Relaxed surfaces of Mg6AgIn3 (P21/m)

Miller indices refer to the conventional cell with roughly a = 9.8 Å, b = 4.5 Å, c = 10.1 Å, beta = 93.5°. A slab's termination, or an adsorbate's site, needn't be the most stable one. Unless it was free, the lattice is the bulk crystal's, which may come from another functional.

A (31-1) slab (6 Ag, 18 In and 36 Mg atoms), relaxed in RPBE:
60
Lattice="11.2285 0 0 -5.2667 15.85 0 0 0 20.0816" pbc="T T F"
In 1.668 0.599 7.179
In -0.924 11.459 7.194
In 4.742 14.758 7.24
Mg 7.237 0.518 7.35
In 4.558 2.184 7.281
Mg 10.116 2.163 7.345
Mg 1.63 3.876 7.303
Mg 4.553 5.327 7.341
Mg 4.649 8.441 7.345
In 1.868 13.136 7.267
Mg -3.68 13.215 7.31
Mg -0.881 14.778 7.311
Mg 7.383 3.739 7.367
Mg 7.494 6.863 7.358
In 7.429 9.982 7.381
Ag 2.031 6.854 7.528
Mg -0.703 8.076 7.493
Mg 4.621 11.623 7.451
Mg 1.876 9.82 7.642
Ag -1.229 5.16 7.677
Mg 0.74 5.513 9.884
Ag 3.819 10.142 9.922
Mg 3.466 0.644 9.982
In 9.039 0.601 10.025
In 6.384 5.46 10.045
Mg 3.513 7.125 10.001
Mg -1.896 10.084 9.97
Mg 6.529 11.745 10.005
In -1.899 13.229 10.037
In 0.951 14.801 10.024
Mg -4.667 14.939 9.963
In 0.712 2.238 10.057
Mg 6.285 2.195 10.1
Mg 9.152 3.75 10.119
In 3.534 3.888 10.058
Mg -2.044 6.944 10.076
Mg 6.381 8.605 10.111
Mg 0.972 11.564 10.08
Ag 0.666 8.547 10.16
Mg 3.745 13.176 10.197
Mg 2.609 8.869 12.44
Ag 5.714 13.529 12.405
Mg -0.137 7.066 12.631
Mg 5.187 10.613 12.589
Ag 2.454 11.835 12.554
Mg 10.864 0.676 12.737
Mg 2.515 2.321 12.732
In 8.285 8.707 12.701
Mg -0.164 10.248 12.737
Mg -3.009 11.826 12.724
Mg -0.068 13.363 12.74
Mg -2.899 14.95 12.715
In 5.194 0.655 12.801
In -0.257 3.931 12.841
Mg 5.366 3.911 12.771
Mg 8.164 5.474 12.771
In 2.617 5.553 12.815
Mg 2.855 14.813 12.779
In 8.084 2.24 12.903
In 5.409 7.23 12.888

A (31-1) slab with H added as an adsorbate (6 Ag, 1 H, 18 In and 36 Mg atoms), relaxed in RPBE with the first 39 atoms held:
61
Lattice="11.2285 0 0 -5.2667 15.85 0 0 0 20.0816" pbc="T T F"
In 1.668 0.599 5.929
In -0.924 11.459 5.944
In 4.558 2.184 6.031
In 1.868 13.136 6.017
In 4.742 14.758 5.99
Mg 7.237 0.518 6.1
Mg 10.116 2.163 6.095
Mg 7.383 3.739 6.117
Mg 1.63 3.876 6.053
Mg 4.553 5.327 6.091
Mg 7.494 6.863 6.108
Mg 4.649 8.441 6.095
In 7.429 9.982 6.131
Mg -3.68 13.215 6.06
Mg -0.881 14.778 6.061
Mg -0.703 8.076 6.243
Mg 4.621 11.623 6.201
Ag 2.031 6.854 6.278
Ag -1.229 5.16 6.427
Mg 1.876 9.82 6.392
Mg 0.74 5.513 8.634
Mg 3.466 0.644 8.732
Mg -1.896 10.084 8.72
Ag 3.819 10.142 8.672
Mg -4.667 14.939 8.713
In 9.039 0.601 8.775
In 0.712 2.238 8.807
In 3.534 3.888 8.808
In 6.384 5.46 8.795
Mg -2.044 6.944 8.826
Mg 3.513 7.125 8.751
Mg 0.972 11.564 8.83
Mg 6.529 11.745 8.755
In -1.899 13.229 8.787
In 0.951 14.801 8.774
Mg 6.285 2.195 8.85
Mg 9.152 3.75 8.869
Ag 0.666 8.547 8.91
Mg 6.381 8.605 8.861
Mg 3.734 13.177 8.908
Ag 5.694 13.511 11.112
Mg 2.602 8.887 11.171
Mg 5.198 10.597 11.331
Ag 2.47 11.848 11.289
Mg 10.869 0.684 11.445
Mg 2.503 2.317 11.446
Mg -0.15 7.091 11.364
In 8.295 8.727 11.443
Mg -2.91 14.972 11.426
In 5.226 0.65 11.478
Mg 5.356 3.907 11.498
In -0.284 3.972 11.518
Mg 8.146 5.496 11.511
In 2.578 5.55 11.537
Mg -0.168 10.265 11.483
Mg -3.017 11.845 11.466
Mg -0.055 13.382 11.488
Mg 2.876 14.811 11.497
In 8.084 2.262 11.645
In 5.376 7.223 11.612
H 1.501 0.759 12.238

A (31-1) slab with H added as an adsorbate (6 Ag, 1 H, 18 In and 36 Mg atoms), relaxed in RPBE with the first 39 atoms held:
61
Lattice="11.2285 0 0 -5.2667 15.85 0 0 0 20.0816" pbc="T T F"
In 1.668 0.599 5.929
In -0.924 11.459 5.944
In 4.558 2.184 6.031
In 1.868 13.136 6.017
In 4.742 14.758 5.99
Mg 7.237 0.518 6.1
Mg 10.116 2.163 6.095
Mg 7.383 3.739 6.117
Mg 1.63 3.876 6.053
Mg 4.553 5.327 6.091
Mg 7.494 6.863 6.108
Mg 4.649 8.441 6.095
In 7.429 9.982 6.131
Mg -3.68 13.215 6.06
Mg -0.881 14.778 6.061
Mg -0.703 8.076 6.243
Mg 4.621 11.623 6.201
Ag 2.031 6.854 6.278
Ag -1.229 5.16 6.427
Mg 1.876 9.82 6.392
Mg 0.74 5.513 8.634
Mg 3.466 0.644 8.732
Mg -1.896 10.084 8.72
Ag 3.819 10.142 8.672
Mg -4.667 14.939 8.713
In 9.039 0.601 8.775
In 0.712 2.238 8.807
In 3.534 3.888 8.808
In 6.384 5.46 8.795
Mg -2.044 6.944 8.826
Mg 3.513 7.125 8.751
Mg 0.972 11.564 8.83
Mg 6.529 11.745 8.755
In -1.899 13.229 8.787
In 0.951 14.801 8.774
Mg 6.285 2.195 8.85
Mg 9.152 3.75 8.869
Ag 0.666 8.547 8.91
Mg 6.381 8.605 8.861
Mg 3.729 13.168 8.924
Ag 5.672 13.538 11.123
Mg 2.631 8.863 11.184
Mg 5.174 10.632 11.343
Ag 2.436 11.832 11.321
Mg -0.137 7.049 11.357
Mg -0.132 10.2 11.45
Mg -3.031 11.808 11.44
Mg -2.911 14.958 11.439
In 5.227 0.693 11.511
Mg 10.859 0.665 11.473
Mg 2.523 2.312 11.46
In -0.259 3.917 11.542
Mg 5.365 3.923 11.496
Mg 8.152 5.481 11.509
In 2.6 5.559 11.518
In 8.3 8.709 11.467
Mg -0.048 13.37 11.468
Mg 2.855 14.801 11.515
In 8.084 2.255 11.639
In 5.398 7.249 11.653
H -1.96 13.344 12.219
